Relaxed structures from a DFT study of an N vacancy near the interface of amorphous Al2O3 on amorphous Si3N4

They can include metastable forms and reference structures, such as a clean host or a free molecule. Learned potentials proposed many of the starting structures, and made any amorphous part.

A periodic cell (Al52N71O78Si54, net moment 1 μB), relaxed in r2SCAN:
255
Lattice="11 0 0 0 11 0 0 0 22.616" pbc="T T T"
Si 5.895 1.108 0.059
N 4.656 4.907 0.129
Si 0.867 6.117 0.138
O 6.697 6.466 0.119
O 0.113 4.644 0.23
N 10.797 1.876 0.429
N 0.135 10.17 0.432
O 0.021 7.453 0.509
N 2.395 3.183 0.705
Si 6.206 4.933 0.718
Si 10.147 8.822 0.715
Al 2.013 9.849 0.723
O 8.772 0.345 1.149
Si 3.212 1.67 1.052
N 2.26 5.971 1.098
Al 8.949 2.122 1.16
Si 3.279 4.583 1.175
N 1.994 0.561 1.321
N 6.87 9.138 1.339
Si 3.288 7.306 1.414
Si 0.342 0.574 1.519
N 6.218 0.703 1.721
N 8.87 5.992 1.713
N 2.453 8.654 2.031
Si 7.525 10.642 1.954
N 9.558 8.896 2.289
N 6.501 4.704 2.35
N 4.676 6.979 2.401
N 4.061 1.827 2.532
Si 5.839 8.341 2.48
Si 8.237 4.667 2.683
Si 8.664 7.453 2.659
N 8.915 3.081 2.76
N 3.745 4.441 2.898
Si 5.024 0.443 2.954
N 4.822 9.639 3.017
N 10.921 0.294 3.152
Si 5.122 5.444 3.202
N 7.072 7.501 3.319
Si 3.181 9.334 3.433
Si 9.709 10.082 3.59
N 8.089 10.718 3.625
Si 3.389 2.914 3.683
N 2.783 10.947 3.901
N 1.69 2.518 3.955
Si 1.313 0.847 4.078
N 0.388 4.973 4.179
N 9.332 7.156 4.159
N 5.644 0.71 4.514
Si 8.901 3.069 4.505
N 8.46 4.9 4.48
Si 7.298 6.456 4.689
N 5.742 5.636 4.795
Si 10.138 5.805 4.762
Si 7.239 0.4 4.965
Si 0.74 3.586 4.987
N 2.792 8.801 5.104
N 10.054 9.476 5.17
N 7.718 2.142 5.315
N 4.046 2.788 5.321
N 10.284 2.782 5.532
Si 2.713 10.5 5.581
N 1.164 0.27 5.72
Si 9.294 7.988 5.695
Si 4.912 1.379 5.868
N 7.593 7.455 6.037
N 10.253 6.693 6.262
N 7.205 10.29 6.343
Si 5.242 5.534 6.421
Si 10.89 10.41 6.361
N 1.534 3.723 6.519
Si 2.977 7.835 6.47
N 3.829 0.279 6.599
Si 3.205 3.442 6.682
N 4.66 7.248 6.719
Si 7.199 2.885 6.815
N 3.819 4.96 7.044
N 9.746 0.491 7.056
Si 7.151 8.659 7.104
N 6.054 1.631 7.177
Si 10.064 2.151 7.193
N 1.869 6.73 7.233
N 6.306 4.367 7.261
Si 8.371 10.677 7.539
Si 0.197 6.503 7.598
N 8.803 8.966 7.644
N 0.457 9.414 7.63
N 8.645 2.871 7.83
N 3.201 8.979 7.839
N 3.518 2.523 8.119
Si 0.902 3.916 8.139
Si 3.542 0.829 8.201
Si 2.958 5.829 8.241
Si 4.564 7.996 8.246
N 0.278 2.371 8.483
N 10.717 5.061 8.481
N 6.182 8.438 8.585
Si 10.172 8.846 8.626
Si 1.839 9.646 8.633
N 2.065 0.315 8.817
Si 6.273 1.109 8.819
N 7.62 0.029 9.041
Si 6.055 4.061 9.037
N 10.704 7.362 8.998
N 2.174 4.592 9.073
N 4.778 0.472 9.366
N 3.833 6.879 9.395
Si 8.309 3.249 9.483
N 6.72 2.544 9.573
Si 3.285 3.419 9.594
N 7.519 4.818 9.584
Si 1.205 1.524 9.686
N 4.686 4.302 10.009
Si 10.602 6.018 9.965
N 9.918 9.788 9.971
Si 6.194 8.449 10.315
N 1.616 9.149 10.271
Si 8.392 10.336 10.438
N 2.357 2.439 10.631
Al 3.074 8.118 10.704
N 9.371 3.089 10.822
Si 7.675 5.752 10.903
O 9.232 6.182 10.937
O 6.305 6.756 10.851
N 4.704 9.113 10.873
Si 4.59 10.861 10.943
N 0.285 0.83 10.979
Al 4.573 5.802 11.049
Si 0.306 10.039 10.957
O 0.743 5.901 11.073
N 7.481 9.063 11.211
Si 9.857 1.613 11.565
N 8.661 0.453 11.664
O 3.266 0.106 11.951
O 3.439 6.908 11.954
N 5.683 0.466 12.113
Al 2.654 1.767 12.32
Al 9.235 4.029 12.423
O 7.665 4.987 12.439
O 10.982 9.574 12.426
O 4.968 5.166 12.79
Al 0.952 5.812 12.774
Al 7.356 0.33 12.882
Al 7.287 8.483 12.986
O 3.984 2.785 13.078
O 9.831 2.348 13.187
O 10.563 4.74 13.272
Al 5.358 1.794 13.422
O 1.989 4.454 13.364
Al 4.711 10.277 13.38
Al 4.288 7.294 13.483
O 6.146 7.26 13.478
O 1.428 1.718 13.71
O 1.161 7.217 13.695
Al 9.921 9.741 13.71
Al 6.481 5.501 13.804
O 8.869 8.28 13.793
O 7.092 1.812 13.909
Al 0.619 3.377 13.917
Al 3.689 4.415 13.941
O 3.914 8.897 13.939
O 6.604 9.877 13.891
O 8.735 10.931 14.243
O 4.486 0.627 14.479
Al 8.798 1.738 14.839
O 3.816 6.182 14.77
O 0.259 9.884 14.887
Al 0.982 0.555 15.05
Al 0.87 8.22 14.999
O 5.93 4.277 15.124
O 7.856 5.974 15.062
Al 8.807 7.426 15.385
O 8.736 3.445 15.505
Al 7.46 10.289 15.551
O 10.487 1.283 15.705
O 0.536 3.583 15.69
O 3.378 3.689 15.663
O 10.52 7.403 15.929
O 2.322 0.151 16.103
Al 4.239 0.278 16.189
Al 7.43 4.583 16.169
Al 3.09 6.788 16.22
O 2.17 8.293 16.183
O 8.102 8.789 16.305
O 8.154 0.891 16.423
O 6.026 10.73 16.444
Al 4.936 3.473 16.52
O 1.751 5.703 16.582
Al 10.056 3.585 16.67
Al 1.958 3.951 16.682
O 4.835 1.769 16.931
Al 0.172 6.327 17.173
Al 2.32 9.726 17.247
Al 6.603 1.333 17.293
O 6.759 3.214 17.337
Al 9.896 0.827 17.351
O 9.812 5.205 17.356
O 6.723 5.706 17.483
O 3.987 10.066 17.52
O 4.131 6.863 17.631
O 9.554 2.496 17.985
O 9.577 10.2 18.033
O 4.509 4.21 18.1
Al 5.832 7.017 18.175
Al 8.229 8.957 18.185
O 0.475 0.822 18.325
O 1.454 3.459 18.306
O 6.37 8.641 18.267
O 1.35 9.272 18.6
Al 5.409 10.13 18.588
O 9.033 7.452 18.74
O 6.721 0.407 18.843
Al 6.288 4.383 18.765
O 0.796 6.44 18.802
Al 3.656 6.192 19.242
Al 9.202 5.762 19.276
Al 10.996 10.305 19.27
Al 1.418 1.941 19.401
O 7.92 4.539 19.404
Al 9.088 3.205 19.518
Al 3.97 3.382 19.634
O 3.206 1.821 19.68
O 10.304 4.448 19.823
O 5.385 6.167 19.8
Al 1.064 4.798 19.917
Al 1.271 7.811 19.86
O 2.919 4.802 19.985
O 3.082 7.685 19.986
O 8.053 9.413 20.024
O 4.405 10.265 20.05
O 5.657 3.397 20.171
Al 7.93 0.249 20.28
O 9.78 0.25 20.442
O 8.106 2.101 20.437
O 10.88 8.79 20.408
Al 9.24 8.176 20.545
O 1.345 0.532 20.661
Al 3.253 0.384 20.912
O 1.045 3.12 20.904
O 9.028 6.453 21.003
O 1.096 6.278 21.146
Al 4.021 8.82 21.078
O 5.768 8.315 21.221
Al 6.842 2.883 21.432
Al 10.916 0.471 21.706
Al 5.237 6.618 21.721
O 6.813 10.926 21.732
O 2.752 9.778 21.79
Al 7.028 9.168 22.134
O 8.863 8.668 22.28
N 4.19 1.065 22.402
O 7.456 4.301 22.367
Al 8.421 5.902 22.535
O 3.912 7.592 22.511
Si 0.854 3.202 22.563

A periodic cell (Al52N71O78Si54, charge -1), relaxed in r2SCAN:
255
Lattice="11 0 0 0 11 0 0 0 22.616" pbc="T T T"
O 3.786 7.581 0.032
O 10.997 4.711 0.208
Si 0.784 6.177 0.168
Si 5.724 1.797 0.337
N 10.737 1.933 0.372
N 4.335 4.997 0.446
N 0.099 10.229 0.42
O 10.96 7.527 0.472
Si 10.088 8.883 0.682
Al 1.989 9.929 0.767
N 2.169 3.29 0.934
Si 5.763 4.176 0.864
O 8.661 0.608 1.12
Si 3.077 1.819 1.128
Al 8.989 2.354 1.081
N 2.027 6.094 1.315
N 1.924 0.638 1.355
Si 2.987 4.694 1.436
N 6.811 9.26 1.407
Si 0.262 0.64 1.498
Si 3.15 7.376 1.545
N 8.696 6.03 1.654
N 6.123 0.89 1.779
Si 7.436 10.834 1.903
N 2.358 8.758 2.116
N 9.462 8.994 2.237
N 6.339 4.695 2.429
N 4.605 7.086 2.479
N 3.959 1.938 2.604
Si 8.608 7.498 2.604
Si 5.796 8.45 2.552
N 8.813 3.193 2.729
Si 8.058 4.756 2.679
Si 4.942 0.556 3.001
N 10.85 0.363 3.138
N 3.575 4.56 3.099
N 4.768 9.742 3.057
Si 5.024 5.513 3.239
N 7.038 7.544 3.339
Si 3.133 9.421 3.481
Si 9.623 10.159 3.555
N 8.022 10.827 3.594
Si 3.301 2.986 3.787
N 2.733 0.029 3.937
N 1.619 2.558 4.015
N 9.431 7.238 4.039
Si 1.242 0.896 4.081
N 0.327 4.978 4.149
Si 8.825 3.156 4.481
N 8.376 5.008 4.466
N 5.578 0.78 4.557
Si 10.102 5.859 4.699
Si 7.188 6.485 4.707
N 5.656 5.7 4.835
Si 7.186 0.471 4.959
Si 0.667 3.627 5.013
N 2.743 8.876 5.138
N 9.98 9.553 5.144
N 7.649 2.227 5.311
N 3.987 2.83 5.389
N 10.197 2.851 5.536
Si 9.294 8.017 5.575
Si 2.649 10.575 5.613
N 1.091 0.325 5.725
Si 4.859 1.427 5.919
N 7.6 7.514 5.993
N 10.222 6.736 6.213
N 7.165 10.343 6.332
Si 10.821 10.457 6.358
N 1.466 3.78 6.543
Si 5.173 5.574 6.457
Si 2.933 7.89 6.488
N 3.772 0.327 6.637
Si 3.136 3.486 6.728
N 4.607 7.288 6.733
Si 7.148 2.937 6.827
N 9.689 0.542 7.061
N 3.758 4.999 7.083
Si 7.146 8.7 7.085
N 6.013 1.679 7.209
Si 10.004 2.201 7.198
N 1.82 6.78 7.238
N 6.251 4.412 7.283
Si 8.314 10.728 7.544
Si 0.139 6.545 7.572
N 0.417 9.462 7.615
N 8.749 9.035 7.674
N 8.589 2.908 7.847
N 3.167 9.022 7.857
Si 3.497 0.869 8.24
N 3.458 2.563 8.153
Si 0.839 3.964 8.162
Si 2.895 5.881 8.262
Si 4.529 8.038 8.259
N 0.224 2.414 8.494
N 10.654 5.112 8.476
N 6.162 8.453 8.566
Si 10.132 8.893 8.611
Si 1.798 9.683 8.633
N 2.015 0.352 8.829
Si 6.231 1.147 8.847
N 10.663 7.408 8.972
N 7.573 0.069 9.051
Si 6.017 4.092 9.058
N 2.113 4.64 9.096
N 4.74 0.507 9.39
N 3.795 6.913 9.401
Si 8.269 3.27 9.507
N 6.677 2.577 9.609
Si 3.229 3.468 9.617
N 7.491 4.841 9.588
Si 1.162 1.566 9.695
N 4.642 4.335 10.019
Si 10.556 6.079 9.96
N 9.901 9.825 9.966
Si 6.184 8.461 10.3
N 1.589 9.168 10.263
Si 8.368 10.356 10.425
N 2.304 2.489 10.65
Al 3.05 8.146 10.716
N 9.345 3.107 10.834
O 6.282 6.771 10.85
N 4.691 9.118 10.849
Si 7.659 5.77 10.905
O 9.187 6.274 10.918
Si 0.288 10.07 10.948
N 0.257 0.853 10.976
Al 4.552 5.835 11.046
Si 4.568 10.861 10.959
O 0.69 5.945 11.075
N 7.48 9.061 11.193
N 8.627 0.478 11.639
Si 9.832 1.619 11.561
O 3.227 0.128 11.894
O 3.42 6.924 11.958
N 5.677 0.426 12.133
Al 2.676 1.776 12.309
O 7.675 4.975 12.422
O 10.991 9.597 12.415
Al 9.232 3.996 12.464
O 4.968 5.202 12.787
Al 0.964 5.797 12.767
Al 7.366 0.295 12.88
Al 7.344 8.439 12.962
O 4.024 2.777 13.064
O 9.835 2.313 13.181
O 2.025 4.444 13.346
O 10.593 4.699 13.271
Al 5.369 1.757 13.449
Al 4.809 10.219 13.428
Al 4.325 7.242 13.481
O 6.195 7.234 13.485
O 1.471 1.691 13.701
O 1.157 7.197 13.698
Al 9.976 9.677 13.733
Al 6.514 5.473 13.799
O 8.926 8.216 13.764
O 7.111 1.751 13.928
Al 0.676 3.35 13.913
O 3.962 8.853 13.925
O 6.656 9.825 13.868
Al 3.724 4.396 13.951
O 8.78 10.871 14.217
O 4.476 0.587 14.472
Al 8.851 1.662 14.835
O 3.84 6.153 14.781
O 0.322 9.827 14.885
Al 1.063 0.497 15.035
O 7.935 5.888 14.998
Al 0.915 8.167 15.039
O 5.978 4.221 15.073
Al 8.872 7.336 15.349
O 8.806 3.372 15.461
Al 7.527 10.226 15.541
O 10.559 1.211 15.674
O 0.628 3.505 15.682
O 3.442 3.657 15.657
O 10.565 7.348 15.953
O 2.388 0.077 16.109
Al 7.497 4.497 16.127
Al 4.302 0.224 16.2
Al 3.109 6.735 16.24
O 2.226 8.261 16.202
O 8.154 8.698 16.258
O 6.071 10.694 16.336
O 8.232 0.808 16.42
Al 5.014 3.416 16.514
Al 10.132 3.515 16.62
O 1.767 5.65 16.568
Al 2.033 3.904 16.698
O 4.891 1.718 16.91
Al 0.198 6.266 17.22
Al 10.008 0.738 17.328
Al 6.655 1.263 17.265
O 6.825 3.155 17.292
O 9.883 5.105 17.318
Al 2.404 9.681 17.292
O 6.821 5.649 17.372
O 4.159 6.837 17.62
O 4.064 10.067 17.595
O 9.686 2.414 17.928
O 9.717 10.074 17.923
Al 5.902 6.954 18.046
O 4.576 4.125 18.08
Al 8.343 8.826 18.122
O 6.429 8.577 18.211
O 0.588 0.714 18.337
O 1.564 3.382 18.324
O 1.455 9.184 18.649
O 9.149 7.306 18.706
Al 5.48 10.041 18.685
O 6.769 0.313 18.785
Al 6.327 4.438 18.782
O 0.913 6.359 18.823
Al 0.032 10.164 19.237
Al 3.822 6.179 19.296
Al 1.547 1.854 19.395
Al 9.195 3.12 19.441
O 7.991 4.428 19.39
Al 9.237 5.672 19.351
Al 4.072 3.333 19.634
O 5.572 6.057 19.578
O 3.336 1.751 19.66
O 10.393 4.382 19.802
Al 1.173 4.756 19.924
Al 1.361 7.725 19.896
O 8.198 9.288 19.852
O 3.037 4.777 19.986
O 3.19 7.639 20.07
Al 8.014 0.087 20.226
O 5.761 3.369 20.189
O 4.544 10.154 20.19
O 8.239 1.948 20.285
O 9.898 0.132 20.375
O 10.923 8.664 20.402
Al 9.258 8.065 20.572
O 1.474 0.562 20.738
Al 3.402 0.405 21.008
O 1.156 3.148 20.956
O 8.999 6.336 21.067
O 1.173 6.252 21.199
Al 4.104 8.726 21.229
Al 7.05 2.743 21.31
O 5.84 8.02 21.562
O 7.02 10.768 21.601
Al 10.971 0.498 21.654
O 2.927 9.849 21.944
O 8.835 8.678 22.248
Al 7.038 9.185 22.223
Al 5.204 6.457 22.291
N 4.102 1.413 22.448
O 6.633 5.366 22.412
O 8.373 3.57 22.473
Al 8.443 5.421 22.51
Si 0.786 3.276 22.57

A periodic cell (Al52N71O78Si54, charge +2, net moment 1 μB), relaxed in r2SCAN:
255
Lattice="11 0 0 0 11 0 0 0 22.616" pbc="T T T"
Al 8.631 6.412 0.01
Si 5.723 0.865 0.096
Si 0.932 6.077 0.149
O 7.48 3.434 0.208
O 0.119 4.64 0.246
N 4.772 4.748 0.171
N 10.7 1.919 0.411
N 0.066 10.173 0.422
O 0.122 7.428 0.578
N 2.382 3.186 0.7
Al 1.983 9.83 0.69
Si 6.347 4.624 0.76
Si 10.208 8.762 0.787
O 8.607 0.519 1.034
Si 3.152 1.685 1.049
N 2.321 5.92 1.098
N 1.935 0.565 1.237
Al 8.889 2.257 1.179
Si 3.336 4.538 1.19
N 6.867 9.158 1.258
Si 3.318 7.28 1.383
Si 0.289 0.597 1.508
N 6.116 0.667 1.721
N 8.897 6.099 1.781
Si 7.493 10.672 1.926
N 2.468 8.639 1.986
N 4.722 6.983 2.341
N 9.559 8.954 2.318
N 6.564 4.752 2.402
Si 5.839 8.369 2.445
N 4.021 1.843 2.504
N 8.921 3.167 2.744
Si 8.28 4.769 2.747
Si 8.658 7.536 2.743
N 3.795 4.449 2.902
Si 4.91 0.425 3.004
N 4.802 9.633 2.993
N 10.914 0.335 3.144
Si 5.159 5.475 3.199
N 7.06 7.601 3.347
Si 3.164 9.31 3.42
Si 9.702 10.136 3.622
N 8.081 10.781 3.578
Si 3.393 2.942 3.692
N 1.69 2.554 3.941
N 2.813 10.963 3.866
Si 1.324 0.882 4.075
N 0.378 5.028 4.199
N 9.278 7.204 4.238
N 5.623 0.731 4.505
Si 8.908 3.108 4.509
N 8.486 4.936 4.52
Si 7.298 6.537 4.718
N 5.752 5.695 4.792
Si 10.139 5.862 4.816
Si 7.226 0.443 4.95
Si 0.74 3.629 4.989
N 2.782 8.808 5.085
N 10.04 9.522 5.181
N 7.709 2.178 5.287
N 4.045 2.808 5.317
N 10.29 2.801 5.515
Si 2.732 10.507 5.572
N 1.181 0.271 5.69
Si 9.267 8.053 5.789
Si 4.912 1.406 5.877
N 7.565 7.489 6.087
N 10.254 6.752 6.299
N 7.219 10.326 6.32
Si 5.245 5.567 6.421
Si 10.9 10.442 6.367
N 1.534 3.745 6.516
Si 2.969 7.848 6.469
N 3.833 0.296 6.591
Si 3.205 3.468 6.685
N 4.654 7.279 6.719
Si 7.197 2.917 6.807
N 3.82 4.987 7.035
N 9.76 0.527 7.051
Si 7.12 8.71 7.126
N 6.062 1.651 7.165
Si 10.069 2.186 7.193
N 6.302 4.391 7.249
N 1.868 6.747 7.238
Si 8.382 10.715 7.523
Si 0.203 6.534 7.626
N 8.813 8.993 7.618
N 0.451 9.434 7.63
N 8.645 2.902 7.814
N 3.189 9.007 7.822
N 3.525 2.541 8.112
Si 0.903 3.943 8.142
Si 3.537 0.846 8.198
Si 2.962 5.848 8.245
Si 4.55 8.026 8.247
N 0.279 2.398 8.478
N 10.717 5.086 8.486
N 6.162 8.486 8.596
Si 10.171 8.868 8.637
Si 1.834 9.668 8.634
N 2.057 0.337 8.805
Si 6.272 1.128 8.814
N 7.621 0.044 9.024
Si 6.053 4.084 9.029
N 10.7 7.387 9.022
N 2.179 4.607 9.071
N 4.775 0.486 9.361
N 3.826 6.907 9.395
Si 8.308 3.276 9.474
N 6.721 2.566 9.559
Si 3.288 3.432 9.595
N 7.516 4.844 9.571
Si 1.2 1.546 9.682
N 4.686 4.324 10.002
Si 10.595 6.032 9.977
N 9.908 9.807 9.98
Si 6.174 8.473 10.326
N 1.611 9.174 10.27
Si 8.381 10.359 10.436
N 2.361 2.448 10.628
Al 3.058 8.13 10.715
N 9.367 3.108 10.815
Si 7.662 5.768 10.899
O 6.295 6.779 10.855
N 4.685 9.13 10.89
Si 4.577 10.879 10.94
N 0.278 0.854 10.975
O 9.226 6.18 10.953
Si 0.303 10.065 10.961
Al 4.565 5.814 11.053
O 0.738 5.899 11.08
N 7.463 9.092 11.215
Si 9.846 1.632 11.56
N 8.645 0.478 11.66
O 3.254 0.108 11.97
O 3.43 6.916 11.959
N 5.664 0.476 12.116
Al 2.624 1.771 12.324
Al 9.221 4.058 12.405
O 7.639 4.992 12.429
O 0.005 9.618 12.444
O 4.947 5.153 12.791
Al 0.93 5.804 12.781
Al 7.335 0.324 12.87
Al 7.259 8.482 12.979
O 3.96 2.771 13.089
O 9.82 2.362 13.191
O 10.531 4.755 13.29
Al 5.341 1.788 13.429
O 1.953 4.436 13.371
Al 4.652 10.281 13.361
Al 4.266 7.295 13.495
O 6.126 7.253 13.492
O 1.398 1.709 13.726
O 1.142 7.207 13.705
Al 9.907 9.731 13.701
Al 6.457 5.487 13.795
O 8.861 8.262 13.755
O 7.075 1.794 13.925
Al 0.571 3.369 13.92
Al 3.657 4.401 13.926
O 6.578 9.873 13.894
O 3.891 8.896 13.966
O 8.718 10.916 14.238
O 4.493 0.613 14.504
Al 8.773 1.722 14.821
O 3.788 6.162 14.768
O 0.215 9.86 14.925
O 7.844 5.938 15.05
Al 0.846 8.201 15.01
Al 0.951 0.539 15.054
O 5.921 4.257 15.138
Al 8.806 7.381 15.317
O 8.713 3.406 15.531
Al 7.412 10.271 15.528
O 10.458 1.276 15.732
O 0.501 3.592 15.704
O 3.361 3.656 15.653
O 10.495 7.348 15.935
O 2.294 0.128 16.11
Al 4.205 0.254 16.199
Al 7.424 4.556 16.165
Al 3.089 6.77 16.225
O 2.144 8.259 16.198
O 8.083 8.745 16.248
O 8.119 0.845 16.42
Al 4.923 3.445 16.495
O 6.004 10.659 16.526
Al 10.028 3.513 16.696
Al 1.947 3.914 16.668
O 1.77 5.676 16.666
O 4.831 1.741 16.948
Al 0.148 6.26 17.166
Al 2.282 9.697 17.244
Al 6.594 1.313 17.309
Al 9.835 0.771 17.352
O 6.746 3.191 17.367
O 9.775 5.145 17.398
O 6.762 5.681 17.506
O 3.941 10.05 17.548
O 4.169 6.854 17.615
O 9.491 2.427 18.023
O 4.481 4.203 18.071
Al 8.226 8.863 18.057
O 9.48 10.153 18.113
Al 5.856 6.987 18.182
O 0.425 0.755 18.31
O 1.467 3.382 18.296
O 6.422 8.611 18.328
Al 5.416 10.101 18.533
O 1.31 9.222 18.599
Al 6.266 4.378 18.767
O 0.657 6.394 18.839
O 8.965 7.428 18.772
O 6.738 0.375 18.871
Al 3.669 6.12 19.198
Al 9.222 5.686 19.269
Al 10.986 10.267 19.29
Al 1.384 1.875 19.367
Al 3.88 3.313 19.532
O 7.877 4.481 19.508
O 3.177 1.72 19.632
Al 9.043 3.138 19.558
O 10.293 4.334 19.831
O 5.392 6.065 19.779
Al 1.037 4.755 19.926
O 3.068 7.614 19.936
Al 1.255 7.761 19.85
O 2.891 4.754 19.959
O 5.565 3.317 20.133
O 4.456 10.156 20.063
Al 7.925 0.199 20.276
O 9.756 0.244 20.432
O 10.875 8.77 20.444
O 8.012 9.359 20.355
O 8.07 2.037 20.538
Al 9.267 8.1 20.515
O 1.311 0.45 20.637
Al 3.222 0.271 20.838
O 1.059 3.061 20.912
O 9.177 6.38 20.975
Al 4.043 8.68 21.064
O 1.12 6.244 21.158
Al 6.691 2.766 21.328
O 5.813 8.129 21.279
Al 10.886 0.476 21.693
Al 5.311 6.415 21.745
O 6.697 10.936 21.713
O 2.779 9.695 21.781
Al 7.045 9.145 22.012
N 4.104 1.057 22.348
O 6.924 5.925 22.444
O 8.894 8.308 22.424
O 3.927 7.448 22.456
Si 0.844 3.202 22.556
